Relaxed structures from a DFT study of BuNH2 adsorbed on Mo(110), with half a layer of O in threefold hollows (2×1)

They can include metastable forms and reference structures, such as a clean host or a free molecule. Learned potentials proposed many of the starting structures, and made any amorphous part.

A slab (C4H11Mo64NO8), relaxed in r2SCAN+rVV10 with the first 32 atoms held:
88
Lattice="10.8912 0 0 -3.6304 10.2683 0 0 0 29" pbc="T T F"
Mo 0.908 1.284 5
Mo 3.63 1.284 5
Mo 6.353 1.284 5
Mo 9.076 1.284 5
Mo 0 3.851 5
Mo 2.723 3.851 5
Mo 5.446 3.851 5
Mo 8.168 3.851 5
Mo -0.908 6.418 5
Mo 1.815 6.418 5
Mo 4.538 6.418 5
Mo 7.261 6.418 5
Mo -1.815 8.985 5
Mo 0.908 8.985 5
Mo 3.63 8.985 5
Mo 6.353 8.985 5
Mo 0 0 7.223
Mo 2.723 0 7.223
Mo 5.446 0 7.223
Mo 8.168 0 7.223
Mo -0.908 2.567 7.223
Mo 1.815 2.567 7.223
Mo 4.538 2.567 7.223
Mo 7.261 2.567 7.223
Mo -1.815 5.134 7.223
Mo 0.908 5.134 7.223
Mo 3.63 5.134 7.223
Mo 6.353 5.134 7.223
Mo -2.723 7.701 7.223
Mo 0 7.701 7.223
Mo 2.723 7.701 7.223
Mo 5.446 7.701 7.223
Mo 3.608 1.304 9.435
Mo 9.056 1.292 9.424
Mo 2.701 3.863 9.429
Mo 8.158 3.873 9.441
Mo 1.799 6.433 9.422
Mo 7.263 6.42 9.442
Mo 0.891 9.012 9.421
Mo 6.335 9 9.426
Mo 0.897 1.291 9.489
Mo 6.348 1.292 9.48
Mo -0.019 3.873 9.49
Mo 5.438 3.857 9.484
Mo -0.906 6.431 9.481
Mo 4.532 6.425 9.476
Mo -1.822 8.996 9.481
Mo 3.623 8.991 9.481
Mo 5.33 0.078 11.628
Mo 10.776 0.077 11.635
Mo 4.416 2.649 11.64
Mo 9.859 2.638 11.612
Mo 3.498 5.209 11.629
Mo 2.614 7.784 11.62
Mo 8.057 7.771 11.614
Mo 1.817 2.535 11.707
Mo 7.261 2.519 11.679
Mo 0.915 5.101 11.682
Mo 6.336 5.094 11.66
Mo 0.02 7.674 11.668
Mo 5.454 7.668 11.679
Mo -0.897 10.239 11.7
Mo 4.554 10.232 11.695
Mo 8.93 5.163 11.799
O 1.289 0.903 12.825
O 6.743 0.898 12.814
O 0.376 3.474 12.831
O 5.865 3.475 12.829
O 4.937 6.037 12.803
O -0.392 6.105 12.843
O -1.408 8.606 12.808
O 4.027 8.607 12.811
H 7.25 7.247 13.886
N 8.513 4.876 14.082
H 7.672 4.327 14.258
H 9.302 4.259 14.281
H 6.279 9.474 14.579
H -1.409 6.576 14.806
C 7.366 6.919 14.938
C 8.574 6.019 15.037
H 6.442 6.371 15.159
H -2.471 8.675 15.56
C 6.312 9.111 15.612
C 7.485 8.161 15.807
H 5.357 8.617 15.808
H 8.664 5.628 16.056
H 6.388 9.981 16.265
H 7.557 7.862 16.859

A slab (C4H11Mo64NO8), relaxed in r2SCAN+rVV10 with the first 32 atoms held:
88
Lattice="10.8912 0 0 -3.6304 10.2683 0 0 0 29" pbc="T T F"
Mo 0.908 1.284 5
Mo 3.63 1.284 5
Mo 6.353 1.284 5
Mo 9.076 1.284 5
Mo 0 3.851 5
Mo 2.723 3.851 5
Mo 5.446 3.851 5
Mo 8.168 3.851 5
Mo -0.908 6.418 5
Mo 1.815 6.418 5
Mo 4.538 6.418 5
Mo 7.261 6.418 5
Mo -1.815 8.985 5
Mo 0.908 8.985 5
Mo 3.63 8.985 5
Mo 6.353 8.985 5
Mo 0 0 7.223
Mo 2.723 0 7.223
Mo 5.446 0 7.223
Mo 8.168 0 7.223
Mo -0.908 2.567 7.223
Mo 1.815 2.567 7.223
Mo 4.538 2.567 7.223
Mo 7.261 2.567 7.223
Mo -1.815 5.134 7.223
Mo 0.908 5.134 7.223
Mo 3.63 5.134 7.223
Mo 6.353 5.134 7.223
Mo -2.723 7.701 7.223
Mo 0 7.701 7.223
Mo 2.723 7.701 7.223
Mo 5.446 7.701 7.223
Mo 3.61 1.3 9.434
Mo 9.06 1.295 9.428
Mo 2.702 3.864 9.429
Mo 8.157 3.872 9.439
Mo 1.798 6.435 9.424
Mo 7.263 6.422 9.441
Mo 0.89 9.011 9.424
Mo 6.331 9 9.422
Mo 0.897 1.291 9.489
Mo 6.348 1.292 9.48
Mo -0.02 3.873 9.491
Mo 5.438 3.856 9.481
Mo -0.906 6.431 9.485
Mo 4.532 6.425 9.478
Mo -1.821 8.998 9.478
Mo 3.624 8.993 9.483
Mo 5.326 0.075 11.631
Mo 10.78 0.068 11.639
Mo 4.413 2.644 11.638
Mo 9.858 2.657 11.618
Mo 3.503 5.217 11.629
Mo 2.618 7.779 11.624
Mo 8.057 7.796 11.597
Mo 1.826 2.531 11.699
Mo 7.251 2.525 11.672
Mo 0.916 5.108 11.684
Mo 6.335 5.096 11.654
Mo 0.014 7.668 11.678
Mo 5.463 7.668 11.691
Mo -0.897 10.236 11.704
Mo 4.554 10.23 11.69
Mo 8.938 5.151 11.795
O 1.285 0.907 12.826
O 6.749 0.899 12.81
O 0.417 3.476 12.821
O 5.854 3.476 12.823
O 4.945 6.035 12.812
O -1.42 8.595 12.813
O 4.028 8.608 12.813
O -0.412 6.094 12.856
H 8.839 2.527 13.889
N 8.326 5.116 14.061
H 7.35 4.885 14.245
H 8.437 6.103 14.284
H 9.54 0.189 14.529
H -0.672 4.501 14.707
C 8.853 2.854 14.948
C 9.184 4.328 14.997
H -0.035 2.18 15.278
H 7.833 2.669 15.307
C 9.531 0.507 15.579
C 9.86 1.989 15.691
H 8.538 0.284 15.973
H 9.046 4.709 16.015
H 6.63 10.163 16.111
H 9.891 2.288 16.745

A slab (C4H11Mo64NO8), relaxed in r2SCAN+rVV10 with the first 32 atoms held:
88
Lattice="10.8912 0 0 -3.6304 10.2683 0 0 0 29" pbc="T T F"
Mo 0.908 1.284 5
Mo 3.63 1.284 5
Mo 6.353 1.284 5
Mo 9.076 1.284 5
Mo 0 3.851 5
Mo 2.723 3.851 5
Mo 5.446 3.851 5
Mo 8.168 3.851 5
Mo -0.908 6.418 5
Mo 1.815 6.418 5
Mo 4.538 6.418 5
Mo 7.261 6.418 5
Mo -1.815 8.985 5
Mo 0.908 8.985 5
Mo 3.63 8.985 5
Mo 6.353 8.985 5
Mo 0 0 7.223
Mo 2.723 0 7.223
Mo 5.446 0 7.223
Mo 8.168 0 7.223
Mo -0.908 2.567 7.223
Mo 1.815 2.567 7.223
Mo 4.538 2.567 7.223
Mo 7.261 2.567 7.223
Mo -1.815 5.134 7.223
Mo 0.908 5.134 7.223
Mo 3.63 5.134 7.223
Mo 6.353 5.134 7.223
Mo -2.723 7.701 7.223
Mo 0 7.701 7.223
Mo 2.723 7.701 7.223
Mo 5.446 7.701 7.223
Mo 3.619 1.305 9.44
Mo 9.053 1.299 9.431
Mo 2.725 3.853 9.444
Mo 8.151 3.867 9.424
Mo 1.798 6.431 9.427
Mo 7.245 6.445 9.42
Mo 0.889 8.993 9.424
Mo 6.331 9.006 9.43
Mo 0.9 1.29 9.482
Mo 6.334 1.308 9.492
Mo -0.004 3.857 9.479
Mo 5.447 3.864 9.484
Mo -0.914 6.424 9.482
Mo 4.532 6.429 9.478
Mo -1.82 8.993 9.479
Mo 3.619 8.993 9.488
Mo 5.323 0.073 11.615
Mo 10.766 0.078 11.633
Mo 9.849 2.648 11.631
Mo 3.519 5.202 11.62
Mo 8.968 5.215 11.623
Mo 2.61 7.773 11.635
Mo 8.054 7.782 11.625
Mo 1.799 2.519 11.664
Mo 7.265 2.54 11.688
Mo 0.916 5.097 11.68
Mo 6.375 5.109 11.669
Mo 0.019 7.662 11.696
Mo 5.459 7.678 11.692
Mo -0.911 10.216 11.675
Mo 4.538 10.241 11.704
Mo 4.383 2.581 11.797
O 1.312 0.895 12.82
O 6.732 0.909 12.831
O 0.407 3.468 12.812
O -0.506 6.037 12.816
O 4.958 6.058 12.797
O -1.422 8.596 12.814
O 4.013 8.609 12.819
O 5.95 3.547 12.853
H 2.868 4.71 13.832
N 4.009 2.252 14.092
H 3.946 1.246 14.221
H 4.94 2.53 14.405
H 1.806 6.881 14.523
H 2.001 2.548 14.624
C 3.054 4.407 14.882
C 2.982 2.9 14.951
H 4.061 4.769 15.117
H 1.015 4.717 15.467
C 2.038 6.613 15.56
C 2.005 5.101 15.737
H 3.025 7.021 15.788
H 3.121 2.569 15.987
H 1.303 7.107 16.197
H 2.167 4.842 16.79

A slab (C4H11Mo64NO8), relaxed in r2SCAN+rVV10 with the first 32 atoms held:
88
Lattice="10.8912 0 0 -3.6304 10.2683 0 0 0 29" pbc="T T F"
Mo 0.908 1.284 5
Mo 3.63 1.284 5
Mo 6.353 1.284 5
Mo 9.076 1.284 5
Mo 0 3.851 5
Mo 2.723 3.851 5
Mo 5.446 3.851 5
Mo 8.168 3.851 5
Mo -0.908 6.418 5
Mo 1.815 6.418 5
Mo 4.538 6.418 5
Mo 7.261 6.418 5
Mo -1.815 8.985 5
Mo 0.908 8.985 5
Mo 3.63 8.985 5
Mo 6.353 8.985 5
Mo 0 0 7.223
Mo 2.723 0 7.223
Mo 5.446 0 7.223
Mo 8.168 0 7.223
Mo -0.908 2.567 7.223
Mo 1.815 2.567 7.223
Mo 4.538 2.567 7.223
Mo 7.261 2.567 7.223
Mo -1.815 5.134 7.223
Mo 0.908 5.134 7.223
Mo 3.63 5.134 7.223
Mo 6.353 5.134 7.223
Mo -2.723 7.701 7.223
Mo 0 7.701 7.223
Mo 2.723 7.701 7.223
Mo 5.446 7.701 7.223
Mo 3.613 1.294 9.427
Mo 9.055 1.303 9.434
Mo 2.713 3.869 9.436
Mo 8.147 3.865 9.432
Mo 1.817 6.422 9.44
Mo 7.244 6.434 9.425
Mo 0.887 9.001 9.424
Mo 6.336 9.011 9.423
Mo 0.902 1.291 9.48
Mo 6.344 1.291 9.488
Mo -0.008 3.855 9.481
Mo 5.427 3.873 9.491
Mo -0.913 6.426 9.477
Mo 4.54 6.431 9.484
Mo -1.823 8.993 9.482
Mo 3.624 8.997 9.478
Mo 5.333 0.072 11.636
Mo 10.776 0.079 11.628
Mo 9.863 2.65 11.639
Mo 4.413 2.654 11.624
Mo 0.886 5.096 11.645
Mo 8.947 5.216 11.631
Mo 2.611 7.785 11.603
Mo 8.06 7.78 11.623
Mo 1.815 2.518 11.677
Mo 7.265 2.538 11.705
Mo 6.359 5.106 11.69
Mo 0.011 7.669 11.684
Mo 5.461 7.666 11.676
Mo -0.887 10.231 11.699
Mo 4.552 10.243 11.698
Mo 3.492 5.147 11.783
O 1.299 0.898 12.813
O 6.734 0.906 12.82
O 0.423 3.477 12.825
O 5.837 3.476 12.833
O -0.494 6.037 12.812
O -1.421 8.606 12.814
O 4.038 8.613 12.802
O 5.034 6.091 12.858
N 2.868 5.062 14.002
H 1.912 6.922 13.982
H 2.103 4.409 14.17
H 3.7 4.656 14.429
C 2.563 6.358 14.663
H 3.497 6.915 14.747
H 1.143 8.8 14.864
H -0.26 7.867 15.383
C 0.611 8.422 15.742
H 0.932 5.629 15.831
C 1.854 6.202 15.994
H 0.249 9.292 16.292
C 1.505 7.552 16.622
H 2.48 5.62 16.679
H 2.429 8.091 16.857
H 1.007 7.366 17.577

A slab (C4H11Mo64NO8), relaxed in rev-vdW-DF2 with the first 32 atoms held:
88
Lattice="10.9054 0 0 -3.6351 10.2817 0 0 0 29.0377" pbc="T T F"
Mo 0.909 1.286 5.007
Mo 3.635 1.286 5.007
Mo 6.361 1.286 5.007
Mo 9.088 1.286 5.007
Mo 0 3.856 5.007
Mo 2.727 3.856 5.007
Mo 5.453 3.856 5.007
Mo 8.179 3.856 5.007
Mo -0.909 6.426 5.007
Mo 1.817 6.426 5.007
Mo 4.544 6.426 5.007
Mo 7.27 6.426 5.007
Mo -1.817 8.997 5.007
Mo 0.909 8.997 5.007
Mo 3.635 8.997 5.007
Mo 6.361 8.997 5.007
Mo 0 0 7.232
Mo 2.727 0 7.232
Mo 5.453 0 7.232
Mo 8.179 0 7.232
Mo -0.909 2.57 7.232
Mo 1.817 2.57 7.232
Mo 4.544 2.57 7.232
Mo 7.27 2.57 7.232
Mo -1.817 5.141 7.232
Mo 0.909 5.141 7.232
Mo 3.635 5.141 7.232
Mo 6.361 5.141 7.232
Mo -2.727 7.711 7.232
Mo 0 7.711 7.232
Mo 2.727 7.711 7.232
Mo 5.453 7.711 7.232
Mo 3.611 1.307 9.446
Mo 9.066 1.294 9.434
Mo 2.702 3.868 9.44
Mo 1.8 6.443 9.434
Mo 0.89 9.025 9.431
Mo 6.342 9.012 9.437
Mo 0.897 1.293 9.501
Mo 6.355 1.295 9.492
Mo -0.02 3.878 9.501
Mo 5.443 3.861 9.495
Mo 8.167 3.881 9.452
Mo -0.909 6.438 9.493
Mo 4.536 6.433 9.488
Mo 7.271 6.429 9.453
Mo -1.826 9.009 9.493
Mo 3.626 9.003 9.493
Mo 5.334 0.086 11.643
Mo 9.87 2.648 11.625
Mo 3.5 5.223 11.645
Mo 2.614 7.802 11.635
Mo 8.066 7.784 11.632
Mo 10.787 0.083 11.65
Mo 1.811 2.546 11.718
Mo 7.262 2.53 11.689
Mo 4.418 2.661 11.655
Mo 0.906 5.116 11.691
Mo 6.336 5.107 11.671
Mo 0.012 7.693 11.676
Mo 5.455 7.684 11.689
Mo -0.906 10.261 11.709
Mo 4.553 10.252 11.704
Mo 8.933 5.174 11.821
O 1.295 0.909 12.849
O 6.757 0.903 12.839
O 4.946 6.05 12.828
O -1.406 8.625 12.83
O 4.037 8.621 12.834
O 0.381 3.482 12.856
O 5.875 3.484 12.855
O -0.392 6.123 12.864
H 7.298 7.208 13.927
N 8.55 4.833 14.109
H 9.344 4.205 14.295
H 7.698 4.279 14.271
H 6.334 9.46 14.63
H -1.366 6.514 14.873
C 7.416 6.887 14.989
C 8.614 5.964 15.086
H 6.479 6.351 15.225
H -2.402 8.646 15.579
C 6.392 9.104 15.673
C 7.561 8.139 15.849
H 5.429 8.623 15.905
H 8.69 5.55 16.107
H 6.5 9.988 16.317
H 7.652 7.846 16.91

A slab (C4H11Mo64NO8), relaxed in vdW-DF2 with the first 32 atoms held:
88
Lattice="11.1831 0 0 -3.7277 10.5435 0 0 0 29.7772" pbc="T T F"
Mo 0.932 1.318 5.134
Mo 3.727 1.318 5.134
Mo 6.523 1.318 5.134
Mo 9.319 1.318 5.134
Mo 0 3.954 5.134
Mo 2.796 3.954 5.134
Mo 5.592 3.954 5.134
Mo 8.387 3.954 5.134
Mo -0.932 6.59 5.134
Mo 1.864 6.59 5.134
Mo 4.66 6.59 5.134
Mo 7.456 6.59 5.134
Mo -1.864 9.226 5.134
Mo 0.932 9.226 5.134
Mo 3.727 9.226 5.134
Mo 6.523 9.226 5.134
Mo 0 0 7.417
Mo 2.796 0 7.417
Mo 5.592 0 7.417
Mo 8.387 0 7.417
Mo -0.932 2.636 7.417
Mo 1.864 2.636 7.417
Mo 4.66 2.636 7.417
Mo 7.456 2.636 7.417
Mo -1.864 5.272 7.417
Mo 0.932 5.272 7.417
Mo 3.727 5.272 7.417
Mo 6.523 5.272 7.417
Mo -2.796 7.907 7.417
Mo 0 7.907 7.417
Mo 2.796 7.907 7.417
Mo 5.592 7.907 7.417
Mo 0.924 1.325 9.745
Mo 3.704 1.341 9.688
Mo 6.522 1.328 9.736
Mo 9.298 1.327 9.675
Mo -0.017 3.978 9.744
Mo 2.772 3.968 9.681
Mo 5.586 3.961 9.739
Mo 8.376 3.982 9.695
Mo -0.928 6.601 9.74
Mo 1.848 6.609 9.675
Mo 4.656 6.597 9.731
Mo 7.46 6.593 9.694
Mo -1.868 9.239 9.735
Mo 3.722 9.232 9.737
Mo 6.503 9.243 9.677
Mo 0.913 9.257 9.671
Mo 5.454 0.082 11.942
Mo 10.104 2.712 11.919
Mo 3.576 5.35 11.944
Mo 2.669 8.002 11.931
Mo 8.257 7.986 11.922
Mo 11.05 0.079 11.951
Mo 1.876 2.597 12.022
Mo 7.462 2.577 11.992
Mo 4.513 2.727 11.954
Mo 0.952 5.235 11.995
Mo 6.519 5.22 11.977
Mo 0.033 7.877 11.979
Mo 5.616 7.865 11.992
Mo -0.909 10.509 12.016
Mo 4.69 10.499 12.01
Mo 9.139 5.292 12.134
O 1.322 0.918 13.148
O 6.925 0.911 13.136
O 5.072 6.189 13.125
O -1.45 8.828 13.127
O 4.142 8.827 13.133
O 0.388 3.559 13.151
O 6.018 3.555 13.152
O -0.399 6.272 13.16
N 8.835 4.911 14.523
H 7.46 7.251 14.464
H 8.008 4.342 14.719
H 9.645 4.308 14.685
H -1.399 6.64 15.257
H 6.358 9.432 15.291
C 8.905 6.054 15.519
C 7.646 6.923 15.496
H 6.767 6.333 15.786
H -2.532 8.747 16.065
C 6.522 9.074 16.312
C 7.772 8.176 16.385
H 9.056 5.637 16.521
H 5.624 8.532 16.62
H 6.63 9.948 16.958
H 7.95 7.872 17.423
